Relaxed point defects in HfPbO4 (Cmmm)

Each is one defect in a periodic cell, named by the atoms that it adds and removes. Nearby atoms may have rearranged, and its site needn't be the most stable one. Unless it was free, the lattice is the bulk crystal's, which may come from another functional.

O in place of one Hf atom (Hf7O33Pb8, charge +1, atomic moments summing to 2.5 μB), loosely relaxed in r2SCAN+rVV10:
48
Lattice="0 -6.9297 -6.5646 0 6.9297 -6.5646 6.9593 0 -6.5646" pbc="T T T"
O 4.997 0.062 -16.509
Pb 3.57 -0.01 -14.892
Pb 6.871 -3.364 -14.775
Pb 6.897 3.5 -14.759
O 6.888 -1.231 -14.748
O 6.918 1.331 -14.719
O 5.497 -3.529 -13.128
O 4.784 -0.006 -13.146
O 5.483 3.436 -13.119
O 1.786 0.07 -12.967
O 0.58 0.622 -12.832
O 0.386 1.195 -11.588
O 3.381 -4.731 -11.504
Pb 6.909 -3.397 -11.514
O 3.45 -2.144 -11.488
O 6.889 -1.281 -11.535
O 6.914 1.266 -11.492
O 3.419 2.125 -11.505
Pb 6.871 3.371 -11.485
O 3.408 4.706 -11.487
Pb 3.576 -0.007 -11.382
O 0.099 -1.418 -11.199
O 5.511 -3.649 -9.909
Hf 3.434 -3.494 -9.86
O 1.33 3.286 -9.894
Hf 3.398 3.432 -9.86
O 1.352 -3.436 -9.846
O 2.124 -0.052 -9.775
O 4.95 0.039 -9.783
O 5.467 3.452 -9.837
Hf 0.072 0.048 -9.723
O 3.392 -4.814 -8.212
O 3.484 -2.232 -8.226
O 3.405 2.198 -8.198
O 3.401 4.788 -8.214
Pb 3.567 -0.02 -8.142
Hf 3.425 -3.457 -6.569
O 1.342 -3.44 -6.585
O 2.019 -0.025 -6.588
Hf 3.39 3.445 -6.567
O 4.905 0.004 -6.545
Hf 0.008 0.05 -6.527
O 1.344 3.463 -6.541
Pb 3.528 -0.009 -4.997
O 2.152 -0.042 -3.364
Hf 0.058 -0.1 -3.262
O 0.292 1.472 -1.965
O 0.048 -1.398 -1.856

O in place of one Hf atom (Hf7O33Pb8, charge -1, atomic moments summing to 0.9 μB), loosely relaxed in r2SCAN+rVV10:
48
Lattice="0 -6.9297 -6.5646 0 6.9297 -6.5646 6.9593 0 -6.5646" pbc="T T T"
O 6.866 -1.408 -17.92
O 6.919 1.452 -17.768
Hf 6.933 -0.029 -16.543
O 4.824 -0.034 -16.363
Pb 3.442 -0.012 -14.735
O 2.112 -0.013 -13.158
Hf 3.523 -3.484 -13.136
O 5.565 -3.466 -13.128
O 4.958 0.009 -13.136
Hf 3.474 3.428 -13.137
O 5.559 3.417 -13.147
Pb 3.422 -0.015 -11.559
O 3.549 -4.818 -11.475
O 3.522 -2.233 -11.519
O 3.463 2.205 -11.472
O 3.512 4.778 -11.515
O 1.477 -3.435 -9.876
O 2.045 -0.067 -9.911
O 4.839 -0.023 -9.947
Hf 6.927 0.121 -9.887
O 5.529 3.475 -9.854
Hf 3.501 -3.449 -9.843
O 5.574 -3.285 -9.768
Hf 3.515 3.473 -9.846
O 1.431 3.621 -9.752
Pb 3.418 -0.021 -8.322
O 3.517 -4.735 -8.228
Pb 0.029 -3.461 -8.212
O 3.467 -2.156 -8.189
O 0.043 -1.333 -8.198
O 0.067 1.202 -8.202
O 3.498 2.12 -8.224
Pb 0.013 3.304 -8.19
O 3.544 4.706 -8.178
O 6.516 -1.173 -8.054
O 6.388 -0.453 -6.895
O 5.085 -0.034 -6.708
O 1.439 -3.441 -6.555
Hf 0.002 -0.077 -6.603
O 2.188 0.014 -6.567
O 1.431 3.437 -6.591
O 0.048 -1.307 -4.957
O 0.047 1.291 -4.974
Pb 0.023 -3.451 -4.903
Pb 0.019 3.474 -4.915
Pb 3.424 -0.025 -4.841
O 2.01 -0.111 -3.239
O 0.018 1.447 -1.966

O in place of one Hf atom (Hf7O33Pb8, charge -3, atomic moments summing to 0.9 μB), loosely relaxed in r2SCAN+rVV10:
48
Lattice="0 -6.9297 -6.5646 0 6.9297 -6.5646 6.9593 0 -6.5646" pbc="T T T"
O 6.915 1.466 -17.758
Hf 6.933 0.006 -16.502
O 4.836 -0.028 -16.332
Pb 3.43 -0.003 -14.712
Hf 3.51 -3.453 -13.129
O 5.561 -3.413 -13.128
O 2.108 0.012 -13.13
O 4.944 -0.027 -13.128
Hf 3.507 3.463 -13.129
O 5.56 3.484 -13.127
O 3.544 -4.78 -11.501
O 3.492 -2.205 -11.492
Pb 3.428 -0.004 -11.546
O 3.538 2.199 -11.499
O 3.478 4.775 -11.486
O 0.025 -1.444 -11.205
O 2.063 0.045 -9.872
O 4.835 -0.028 -9.926
Hf 3.516 3.463 -9.853
O 1.493 -3.498 -9.849
Hf 3.515 -3.469 -9.84
O 5.531 -3.423 -9.844
Hf 6.933 0.007 -9.756
O 1.493 3.434 -9.842
O 5.531 3.507 -9.849
O 6.911 1.466 -8.499
Pb 3.432 0.002 -8.286
O 3.539 -4.731 -8.194
Pb 0.034 -3.437 -8.216
O 3.48 -2.155 -8.208
O 0.068 -1.291 -8.168
O 0.03 1.304 -8.163
O 3.544 2.151 -8.193
Pb 0.033 3.455 -8.214
O 3.494 4.726 -8.201
O 1.46 -3.45 -6.564
O 4.867 -0.134 -6.563
Hf 0.014 0.004 -6.564
O 2.141 0.015 -6.564
O 6.182 0.026 -6.564
O 1.464 3.407 -6.564
O 0.069 -1.291 -4.961
O 0.031 1.304 -4.967
Pb 0.034 -3.437 -4.912
Pb 0.034 3.455 -4.912
Pb 3.429 0.001 -4.838
O 2.062 0.044 -3.254
O 0.022 -1.444 -1.922

O in place of one Pb atom (Hf8O33Pb7, charge -2), loosely relaxed in r2SCAN+rVV10:
48
Lattice="0 -6.9297 -6.5646 0 6.9297 -6.5646 6.9593 0 -6.5646" pbc="T T T"
O 6.901 -1.298 -18.014
O 4.896 0.12 -16.461
Pb 6.95 -3.454 -14.782
Pb 6.938 3.479 -14.797
Pb 3.597 -0.014 -14.718
O 6.858 1.34 -14.739
O 4.966 -0.071 -13.212
O 5.538 -3.419 -13.134
Hf 6.9 0.001 -13.127
Hf 3.471 3.475 -13.091
O 5.548 3.548 -13.147
O 2.103 -0.522 -13.035
O 2.751 -0.687 -11.764
O 3.291 -2.079 -11.611
O 3.442 2.254 -11.579
O 3.491 -4.637 -11.528
O 0.031 1.308 -11.55
O 3.489 4.805 -11.472
Hf 3.476 3.342 -9.955
O 1.399 -3.446 -9.864
O 5.523 -3.407 -9.894
O 1.394 3.443 -9.86
O 5.565 3.381 -9.868
Hf 3.451 -3.457 -9.818
Hf 0.061 0.05 -9.833
Hf 6.923 0.038 -9.834
O 5.018 0.072 -9.679
O 1.959 0.212 -9.664
O 3.477 -2.164 -8.252
Pb 3.475 0.001 -8.317
O 3.514 4.732 -8.311
O 3.45 -4.714 -8.224
O 0.006 -1.294 -8.239
O 3.505 2.198 -8.211
Hf 3.463 3.488 -6.69
O 1.397 -3.373 -6.586
O 2.093 0.026 -6.584
O 4.881 0.012 -6.568
O 1.396 3.447 -6.607
Hf 6.872 -0.04 -6.535
Pb 0.01 -3.447 -4.944
O 0.066 -1.275 -4.888
Pb 3.436 0.048 -4.915
O 0.073 1.31 -4.932
Pb 0.005 3.463 -4.949
O 2.112 0.071 -3.191
O 0.062 -1.29 -1.622
O 0.158 1.301 -1.528

O in place of one Pb atom (Hf8O33Pb7, charge -4), loosely relaxed in r2SCAN+rVV10:
48
Lattice="0 -6.9297 -6.5646 0 6.9297 -6.5646 6.9593 0 -6.5646" pbc="T T T"
O 6.737 -1.34 -17.999
O 4.933 0.05 -16.443
Pb 3.627 0.009 -14.758
O 6.886 -1.322 -14.743
O 2.022 0.612 -13.414
O 4.97 0.083 -13.206
O 5.57 -3.496 -13.113
Hf 3.489 -3.378 -13.055
Hf 0.062 -0.008 -13.1
Hf 6.908 0.01 -13.127
Hf 3.488 3.313 -13.083
O 5.571 3.411 -13.121
O 1.935 -0.548 -12.52
O 3.46 -4.778 -11.464
O 3.617 -2.265 -11.468
O 0.008 1.312 -11.46
Pb 6.951 3.462 -11.464
O 3.506 4.764 -11.496
O 3.484 2.242 -11.435
Hf 3.506 -3.34 -9.852
Hf 0.102 -0.027 -9.851
Hf 3.49 3.399 -9.87
O 1.417 -3.405 -9.834
O 5.593 -3.441 -9.819
Hf 6.924 -0.009 -9.83
O 5.561 3.438 -9.822
O 1.415 3.489 -9.834
O 1.999 -0.108 -9.688
O 5.014 -0.108 -9.721
O 3.547 -4.719 -8.262
Pb 3.517 0.005 -8.3
Pb 0.008 -3.47 -8.19
O 0.036 1.311 -8.212
O 6.908 1.327 -8.236
O 3.479 2.209 -8.182
Pb 0.029 3.455 -8.183
O 3.493 4.771 -8.179
O 3.514 -2.203 -8.135
O 1.415 -3.436 -6.555
O 2.078 0.003 -6.6
O 4.916 0.024 -6.576
O 1.41 3.446 -6.525
Pb 0.007 -3.456 -4.911
O 0.06 -1.298 -4.934
Pb 3.479 -0.007 -4.946
O 0.065 1.302 -4.899
O 2.113 -0.036 -3.243
O 0.104 -1.309 -1.593

O in place of one Pb atom (Hf8O33Pb7, charge -1, atomic moments summing to 0.9 μB), loosely relaxed in r2SCAN+rVV10:
48
Lattice="0 -6.9297 -6.5646 0 6.9297 -6.5646 6.9593 0 -6.5646" pbc="T T T"
O 6.909 -1.296 -18.045
O 4.899 0.113 -16.52
Pb 6.946 -3.44 -14.772
O 6.913 -1.279 -14.786
Pb 3.644 -0.041 -14.79
O 6.921 1.332 -14.78
Pb 6.941 3.492 -14.79
O 4.941 0.031 -13.23
O 5.514 -3.425 -13.124
Hf 6.904 0.02 -13.127
Hf 3.465 3.446 -13.069
O 5.544 3.511 -13.144
O 2.164 -0.457 -12.928
O 2.955 -0.632 -11.799
O 3.28 -1.997 -11.624
O 3.472 -4.607 -11.507
Pb 6.953 -3.437 -11.501
O 0.028 1.314 -11.534
O 3.431 2.247 -11.535
Pb 6.952 3.461 -11.503
O 3.482 4.81 -11.488
Hf 3.465 3.381 -9.952
O 1.406 -3.421 -9.86
O 5.511 -3.393 -9.878
Hf 0.045 0.028 -9.85
O 5.555 3.414 -9.854
O 1.386 3.468 -9.858
O 1.979 0.022 -9.768
Hf 6.93 0.024 -9.822
Hf 3.45 -3.513 -9.745
O 5.021 0.023 -9.682
Pb 3.466 -0.032 -8.345
O 3.495 4.739 -8.259
O 3.44 -4.757 -8.2
O 3.478 -2.188 -8.22
O 3.46 2.173 -8.248
Hf 3.447 3.408 -6.708
O 1.39 -3.384 -6.577
O 4.863 0.05 -6.576
O 2.086 0.054 -6.619
O 1.395 3.437 -6.588
Hf 6.826 -0.005 -6.532
O 0.058 -1.264 -4.908
Pb 3.404 0.046 -4.946
O 0.074 1.306 -4.914
O 2.131 0.058 -3.19
O 0.101 -1.276 -1.583
O 0.14 1.311 -1.54

O in place of one Pb atom (Hf8O33Pb7, charge -3, atomic moments summing to 0.9 μB), loosely relaxed in r2SCAN+rVV10:
48
Lattice="0 -6.9297 -6.5646 0 6.9297 -6.5646 6.9593 0 -6.5646" pbc="T T T"
O 6.719 -1.332 -18.017
O 6.957 1.3 -18.039
O 4.936 0.061 -16.487
Pb 3.697 0.019 -14.787
O 6.916 -1.315 -14.749
O 2.02 0.553 -13.294
O 4.961 0.04 -13.189
O 5.587 -3.504 -13.12
Hf 3.512 -3.405 -13.068
Hf 6.909 0.009 -13.112
Hf 3.504 3.376 -13.086
O 5.584 3.421 -13.128
O 1.973 -0.54 -12.48
O 3.461 -4.792 -11.467
O 3.62 -2.287 -11.478
O 3.49 2.268 -11.462
Pb 6.951 3.454 -11.46
O 3.501 4.795 -11.489
Hf 3.511 -3.361 -9.859
Hf 3.494 3.402 -9.874
O 1.421 -3.411 -9.842
O 5.6 -3.442 -9.81
O 2.003 -0.088 -9.828
Hf 0.082 -0.029 -9.842
Hf 6.934 -0.013 -9.815
O 5.566 3.432 -9.813
O 1.42 3.486 -9.837
O 5.029 -0.107 -9.699
Pb 3.46 0.008 -8.361
O 3.524 -4.732 -8.231
Pb 0.031 -3.469 -8.193
O 3.492 -2.189 -8.162
O 0.034 1.3 -8.21
O 6.939 1.312 -8.198
O 3.464 2.201 -8.198
Pb 0.051 3.453 -8.182
O 3.489 4.778 -8.174
O 2.068 0.004 -6.633
O 4.864 0.036 -6.604
O 1.422 -3.473 -6.549
Hf 6.858 0.015 -6.523
O 1.424 3.481 -6.516
Pb 3.43 0.005 -4.952
Pb 0.011 -3.456 -4.907
O 0.09 -1.297 -4.92
O 0.078 1.293 -4.888
O 2.124 -0.016 -3.183
O 0.131 -1.298 -1.538

O in place of one Pb atom (Hf8O33Pb7, charge +1, atomic moments summing to 0.8 μB), loosely relaxed in r2SCAN+rVV10:
48
Lattice="0 -6.9297 -6.5646 0 6.9297 -6.5646 6.9593 0 -6.5646" pbc="T T T"
O 6.895 -1.328 -18.065
O 6.903 1.29 -18.064
O 4.836 0.007 -16.467
Hf 6.799 -0.018 -16.458
Pb 3.558 0.051 -14.714
O 5.558 -3.471 -13.172
Hf 6.906 -0.008 -13.16
O 4.95 0.063 -13.244
O 5.54 3.405 -13.145
O 2.077 -0.078 -12.632
O 3.482 -4.747 -11.5
Pb 6.931 -3.442 -11.501
O 3.545 -2.25 -11.501
O 2.774 -0.257 -11.5
O 3.397 2.239 -11.501
Pb 6.947 3.418 -11.501
O 3.485 4.815 -11.5
O 2.077 -0.078 -10.366
O 1.414 -3.453 -9.877
O 1.438 3.449 -9.906
O 5.539 3.404 -9.859
Hf 3.477 -3.469 -9.842
O 5.558 -3.469 -9.832
Hf 6.905 -0.008 -9.842
O 4.95 0.065 -9.757
Hf 3.489 3.569 -9.822
O 3.439 -2.122 -8.259
O 0.073 -1.304 -8.285
Pb 3.559 0.051 -8.286
O 0.12 1.265 -8.306
O 3.43 -4.717 -8.192
Pb 0.045 -3.487 -8.216
O 3.431 2.212 -8.244
Pb 0.045 3.444 -8.226
O 3.439 4.807 -8.177
O 2.097 0.021 -6.709
Hf 3.489 -3.359 -6.615
O 1.414 3.477 -6.562
Hf 3.477 3.46 -6.595
O 1.437 -3.482 -6.532
O 4.835 0.007 -6.53
Hf 6.799 -0.017 -6.542
O 0.062 -1.282 -4.937
Pb 3.328 0.027 -4.933
O 0.108 1.263 -4.937
O 2.095 0.021 -3.161
O 0.071 -1.304 -1.587
O 0.119 1.264 -1.566

Hf in place of one O atom (Hf9O31Pb8, charge +4), loosely relaxed in r2SCAN+rVV10:
48
Lattice="0 -6.9297 -6.5646 0 6.9297 -6.5646 6.9593 0 -6.5646" pbc="T T T"
O 6.916 -1.223 -18.05
O 5.006 0.253 -16.649
Pb 6.897 3.239 -14.862
Pb 3.595 0.132 -14.81
Pb 6.9 -3.695 -14.681
O 6.694 -1.497 -14.574
Hf 3.37 -3.179 -13.222
O 2.066 -0.083 -13.195
Hf 3.585 3.421 -13.183
Hf 6.895 -0.073 -13.071
O 4.863 0.218 -13.084
O 5.621 3.327 -13.136
O 5.413 -3.771 -13.032
Hf 5.2 -5.083 -11.497
O 3.305 -4.67 -11.494
O 3.542 -2.084 -11.488
Pb 3.388 0.064 -11.488
O 3.239 2.215 -11.49
O 3.546 4.659 -11.486
O 5.414 -3.777 -9.953
Hf 6.894 -0.066 -9.904
O 4.861 0.226 -9.892
Hf 3.374 -3.184 -9.757
O 1.324 -3.115 -9.794
O 2.063 -0.079 -9.782
O 5.622 3.317 -9.84
Hf 3.586 3.417 -9.794
Hf 0.09 -0.473 -9.621
O 1.577 3.705 -9.554
O 6.691 -1.498 -8.413
O 3.417 -4.675 -8.296
O 0.03 1.094 -8.274
O 3.74 4.888 -8.27
Pb 3.595 0.131 -8.166
O 3.741 -2.043 -8.148
O 3.41 2.255 -8.112
O 1.577 -3.219 -6.858
Hf 0.095 6.441 -6.791
O 2.058 -0.012 -6.673
O 1.318 3.84 -6.621
O 5.008 0.247 -6.33
Pb 0.678 -3.575 -4.924
O 0.133 -1.36 -4.921
Pb 3.131 -0.264 -4.922
O 0.134 1.254 -4.927
Pb 0.058 3.403 -4.924
O 2.058 -0.005 -3.174
O 0.032 1.088 -1.566

Hf in place of one O atom (Hf9O31Pb8, charge +6), loosely relaxed in r2SCAN+rVV10:
48
Lattice="0 -6.9297 -6.5646 0 6.9297 -6.5646 6.9593 0 -6.5646" pbc="T T T"
O 6.958 -1.218 -18.05
O 4.984 0.149 -16.618
O 6.897 1.069 -14.902
Pb 6.949 3.211 -14.883
Pb 3.528 0.127 -14.813
Pb 6.951 -3.719 -14.659
O 6.854 -1.529 -14.416
Hf 3.395 -3.167 -13.212
O 2.013 -0.064 -13.181
Hf 3.626 3.394 -13.163
O 5.675 3.58 -13.179
O 4.799 0.148 -13.116
Hf 6.809 0.102 -13.123
O 5.653 -3.769 -12.856
Hf 5.187 -5.302 -11.495
O 3.382 -4.7 -11.493
O 3.582 -2.086 -11.487
Pb 3.335 0.073 -11.488
O 3.611 2.192 -11.492
O 3.29 4.644 -11.486
O 5.653 -3.774 -10.125
Hf 6.809 0.108 -9.851
O 4.799 0.16 -9.859
Hf 3.397 -3.174 -9.768
O 1.372 -3.114 -9.762
O 2.011 -0.058 -9.796
O 1.508 3.183 -9.818
Hf 3.625 3.387 -9.814
O 5.674 3.553 -9.797
Hf 0.088 -0.594 -9.578
O 6.854 -1.532 -8.571
O 3.566 -4.644 -8.325
O 3.599 4.873 -8.303
Pb 3.527 0.126 -8.164
O 3.599 -2.057 -8.117
O 6.899 1.063 -8.067
O 3.557 2.287 -8.082
Hf 0.091 6.321 -6.835
O 1.995 0.163 -6.688
O 1.368 3.832 -6.652
O 1.509 -3.738 -6.596
O 4.984 0.141 -6.363
Pb 0.436 -3.122 -4.923
O 0.21 -1.124 -4.921
Pb 2.947 -0.28 -4.923
O 0.034 1.363 -4.926
Pb 0.078 3.47 -4.923
O 1.996 0.175 -3.16

Hf in place of one O atom (Hf9O31Pb8, charge +5, atomic moments summing to 0.8 μB), loosely relaxed in r2SCAN+rVV10:
48
Lattice="0 -6.9297 -6.5646 0 6.9297 -6.5646 6.9593 0 -6.5646" pbc="T T T"
O 6.926 -1.209 -18.052
O 5.003 0.19 -16.645
Pb 6.884 3.244 -14.864
Pb 3.574 0.106 -14.822
Pb 6.886 -3.686 -14.679
O 6.759 -1.49 -14.485
Hf 3.366 -3.176 -13.225
O 2.073 -0.097 -13.188
Hf 3.592 3.347 -13.173
Hf 6.866 0.075 -13.105
O 4.843 0.251 -13.118
O 5.638 3.388 -13.143
O 5.488 -3.765 -12.975
Hf 5.204 -5.163 -11.495
O 3.354 -4.688 -11.493
O 3.589 -2.094 -11.488
Pb 3.402 0.04 -11.488
O 3.391 2.164 -11.491
O 3.406 4.605 -11.486
O 5.489 -3.771 -10.008
Hf 6.865 0.079 -9.869
O 4.841 0.261 -9.857
Hf 3.369 -3.182 -9.754
O 1.327 -3.049 -9.774
O 2.07 -0.094 -9.791
Hf 3.592 3.342 -9.804
O 5.637 3.376 -9.833
Hf 0.126 -0.535 -9.597
O 1.538 3.424 -9.629
O 6.758 -1.492 -8.499
O 3.468 -4.679 -8.34
O 0.011 1.091 -8.329
O 3.688 4.856 -8.295
Pb 3.571 0.104 -8.154
O 3.69 -2.074 -8.123
O 3.46 2.251 -8.068
O 1.539 -3.497 -6.785
Hf 0.131 6.383 -6.817
O 2.04 0.003 -6.661
O 1.322 3.899 -6.64
O 5.005 0.185 -6.337
Pb 0.52 -3.212 -4.924
O 0.075 -1.185 -4.921
Pb 3.111 -0.309 -4.923
O 0.139 1.348 -4.925
Pb 0.072 3.469 -4.923
O 2.04 0.012 -3.185
O 0.014 1.088 -1.512

Pb in place of one O atom (Hf8O31Pb9, charge +2), loosely relaxed in r2SCAN+rVV10:
48
Lattice="0 -6.9297 -6.5646 0 6.9297 -6.5646 6.9593 0 -6.5646" pbc="T T T"
O 4.839 -0.12 -16.493
Hf 6.864 -0.51 -16.168
O 6.773 1.108 -14.893
Pb 3.415 0.054 -14.78
Hf 6.853 6.363 -13.382
Hf 3.515 -3.347 -13.172
O 1.912 -0.047 -13.171
Hf 3.663 3.433 -13.207
O 5.737 3.906 -13.177
O 5.572 -3.53 -13.064
O 4.759 -0.007 -13.101
Hf 6.797 0.097 -13.098
Pb 5.889 -5.156 -11.517
O 3.666 -4.8 -11.503
O 3.406 -2.163 -11.484
O 0.119 -1.25 -11.479
Pb 3.296 0.027 -11.493
O 6.771 1.429 -11.505
O 3.64 2.203 -11.507
O 3.223 4.7 -11.481
O 5.568 -3.555 -9.928
O 4.76 0.042 -9.881
Hf 6.801 0.122 -9.88
O 1.464 -3.567 -9.802
Hf 3.52 -3.368 -9.816
O 1.919 -0.02 -9.813
Hf 3.657 3.402 -9.779
O 5.722 3.811 -9.812
O 1.704 3.157 -9.499
Pb 0.011 3.259 -8.313
O 3.799 -4.754 -8.242
O 3.57 -2.116 -8.23
Pb 3.416 0.057 -8.199
O 3.556 4.805 -8.217
Pb 0.014 -3.675 -8.113
O 6.775 1.09 -8.06
O 3.787 2.175 -8.147
O 0.017 -1.457 -7.91
O 1.709 -3.715 -6.929
O 1.968 0.161 -6.601
O 1.459 3.405 -6.618
O 4.838 -0.133 -6.486
Pb 0.85 -3.021 -4.923
O 0.02 -1.046 -4.917
Pb 3.24 -0.083 -4.924
Pb 0.166 3.49 -4.924
O 1.971 0.196 -3.25
O 0.03 -1.461 -1.982

Pb in place of one O atom (Hf8O31Pb9, charge +4), loosely relaxed in r2SCAN+rVV10:
48
Lattice="0 -6.9297 -6.5646 0 6.9297 -6.5646 6.9593 0 -6.5646" pbc="T T T"
O 4.826 -0.105 -16.508
Hf 6.883 -0.545 -16.172
O 6.749 1.119 -14.919
Pb 3.401 0.068 -14.785
Hf 6.881 6.371 -13.371
Hf 3.507 -3.318 -13.164
O 1.904 -0.016 -13.164
Hf 3.653 3.454 -13.166
O 5.701 3.831 -13.167
O 4.748 0.016 -13.111
Hf 6.778 0.141 -13.133
O 5.665 -3.465 -12.949
Pb 5.792 -5.299 -11.496
O 3.649 -4.776 -11.491
O 3.387 -2.146 -11.487
O 0.094 -1.281 -11.485
Pb 3.285 0.054 -11.489
O 6.797 1.397 -11.491
O 3.695 2.222 -11.492
O 3.089 4.711 -11.487
O 5.665 -3.468 -10.031
O 4.748 0.024 -9.866
O 1.446 -3.484 -9.766
Hf 3.509 -3.323 -9.814
O 1.904 -0.009 -9.814
Hf 6.778 0.146 -9.842
O 1.54 3.158 -9.808
Hf 3.652 3.448 -9.812
O 5.698 3.81 -9.811
Pb 0.003 3.264 -8.312
O 3.669 -4.697 -8.231
O 3.495 -2.12 -8.183
Pb 3.401 0.068 -8.192
O 3.664 2.233 -8.177
O 3.495 4.809 -8.235
Pb 0.004 -3.666 -8.102
O 6.749 1.115 -8.051
O 0.029 -1.461 -7.885
O 1.541 -3.765 -6.605
O 1.94 0.219 -6.616
O 1.443 3.456 -6.647
O 4.826 -0.108 -6.468
Pb 0.635 -2.96 -4.922
O 0.03 -1.071 -4.922
Pb 3.159 -0.084 -4.923
Pb 0.144 3.473 -4.923
O 1.94 0.225 -3.23
O 0.031 -1.463 -1.972

Pb in place of one O atom (Hf8O31Pb9, charge +6), loosely relaxed in r2SCAN+rVV10:
48
Lattice="0 -6.9297 -6.5646 0 6.9297 -6.5646 6.9593 0 -6.5646" pbc="T T T"
O 4.966 0.011 -16.637
O 6.837 1.032 -14.93
Pb 3.486 0.121 -14.793
O 6.945 -1.562 -14.389
Hf 3.434 -3.214 -13.184
O 1.99 -0.057 -13.174
Hf 3.683 3.425 -13.177
O 5.728 3.724 -13.189
O 4.792 0.1 -13.123
Hf 6.804 0.081 -13.131
O 5.726 -3.661 -12.864
Pb 5.418 -5.317 -11.5
O 3.403 -4.714 -11.496
O 3.552 -2.088 -11.491
O 0.082 -1.261 -11.49
Pb 3.336 0.09 -11.492
O 6.95 1.352 -11.494
O 3.728 2.224 -11.495
O 3.122 4.672 -11.49
O 5.726 -3.666 -10.127
O 4.792 0.11 -9.86
Hf 6.805 0.085 -9.851
O 1.415 -3.203 -9.758
Hf 3.437 -3.221 -9.803
O 1.99 -0.05 -9.811
O 1.576 3.074 -9.809
Hf 3.682 3.418 -9.807
O 5.726 3.7 -9.795
Hf 0.082 -0.658 -9.579
O 6.947 -1.566 -8.605
O 3.666 -4.654 -8.307
Pb 0.04 3.171 -8.325
O 3.592 4.865 -8.286
Pb 3.485 0.12 -8.19
Pb 0.042 -3.758 -8.097
O 3.593 -2.065 -8.14
O 3.658 2.276 -8.107
O 6.839 1.027 -8.047
Hf 0.083 6.257 -6.842
O 1.986 0.197 -6.688
O 1.411 3.739 -6.662
O 1.577 -3.849 -6.613
O 4.966 0.004 -6.351
Pb 0.658 -3.064 -4.927
O 0.157 -1.131 -4.926
Pb 3.003 -0.173 -4.926
Pb 0.12 3.442 -4.927
O 1.987 0.206 -3.166

Pb in place of one O atom (Hf8O31Pb9, charge +3, atomic moments summing to 0.9 μB), loosely relaxed in r2SCAN+rVV10:
48
Lattice="0 -6.9297 -6.5646 0 6.9297 -6.5646 6.9593 0 -6.5646" pbc="T T T"
O 4.819 -0.104 -16.498
Hf 6.853 -0.529 -16.17
O 6.747 1.116 -14.906
Pb 6.946 3.267 -14.87
Pb 3.387 0.066 -14.784
Pb 6.945 -3.662 -14.672
Hf 6.851 6.391 -13.372
Hf 3.498 -3.329 -13.167
O 1.894 -0.016 -13.165
Hf 3.656 3.441 -13.185
O 5.702 3.854 -13.161
O 4.736 0.022 -13.109
Hf 6.771 0.126 -13.115
O 5.582 -3.503 -13.03
Pb 5.84 -5.188 -11.494
O 3.648 -4.777 -11.491
O 3.379 -2.148 -11.487
O 0.093 -1.259 -11.486
O 6.956 -1.063 -11.487
Pb 3.275 0.047 -11.489
O 6.77 1.416 -11.491
O 3.656 2.22 -11.492
O 3.15 4.716 -11.488
O 5.582 -3.507 -9.949
O 4.736 0.03 -9.869
Hf 6.771 0.129 -9.861
O 1.438 -3.516 -9.775
Hf 3.5 -3.333 -9.811
O 1.894 -0.012 -9.814
Hf 3.655 3.436 -9.793
O 5.7 3.839 -9.817
O 1.613 3.165 -9.643
O 3.704 -4.719 -8.239
O 3.506 -2.116 -8.192
Pb 3.387 0.066 -8.195
O 3.7 2.211 -8.17
O 3.505 4.813 -8.225
O 6.748 1.113 -8.065
O 0.009 -1.453 -7.892
O 1.614 -3.757 -6.772
O 1.938 0.194 -6.603
O 1.436 3.421 -6.636
O 4.818 -0.107 -6.479
Pb 0.79 -2.966 -4.923
Pb 3.198 -0.066 -4.923
Pb 0.151 3.486 -4.923
O 1.938 0.2 -3.246
O 0.011 -1.455 -1.963

Pb in place of one O atom (Hf8O31Pb9, charge +5, atomic moments summing to 0.8 μB), loosely relaxed in r2SCAN+rVV10:
48
Lattice="0 -6.9297 -6.5646 0 6.9297 -6.5646 6.9593 0 -6.5646" pbc="T T T"
O 4.865 -0.042 -16.567
Hf 6.913 -0.592 -16.155
O 6.757 1.086 -14.919
Pb 3.404 0.102 -14.78
Hf 6.914 6.326 -13.388
Hf 3.471 -3.274 -13.171
O 1.908 -0.022 -13.166
Hf 3.665 3.453 -13.168
O 5.713 3.843 -13.175
O 4.741 0.038 -13.115
Hf 6.765 0.116 -13.126
O 5.682 -3.531 -12.916
Pb 5.64 -5.299 -11.496
O 3.556 -4.751 -11.492
O 3.423 -2.118 -11.487
O 0.093 -1.265 -11.487
Pb 3.279 0.075 -11.489
O 6.827 1.381 -11.49
O 3.718 2.235 -11.491
O 3.08 4.709 -11.487
O 5.683 -3.535 -10.065
O 4.74 0.047 -9.861
O 1.437 -3.423 -9.764
Hf 3.472 -3.279 -9.808
O 1.907 -0.016 -9.812
Hf 6.766 0.12 -9.849
O 1.556 3.12 -9.805
Hf 3.665 3.448 -9.81
O 5.711 3.827 -9.803
O 3.675 -4.672 -8.252
Pb 0.016 3.226 -8.314
O 3.52 4.842 -8.255
O 3.521 -2.087 -8.163
Pb 3.403 0.102 -8.196
O 3.671 2.257 -8.156
Pb 0.017 -3.703 -8.099
O 6.758 1.082 -8.052
O 0.015 -1.503 -7.854
O 1.556 -3.803 -6.608
O 1.939 0.215 -6.641
O 1.434 3.518 -6.649
O 4.866 -0.047 -6.411
Pb 0.667 -2.99 -4.922
O 0.038 -1.103 -4.922
Pb 3.086 -0.098 -4.923
Pb 0.128 3.465 -4.924
O 1.939 0.222 -3.205
O 0.017 -1.505 -2.002
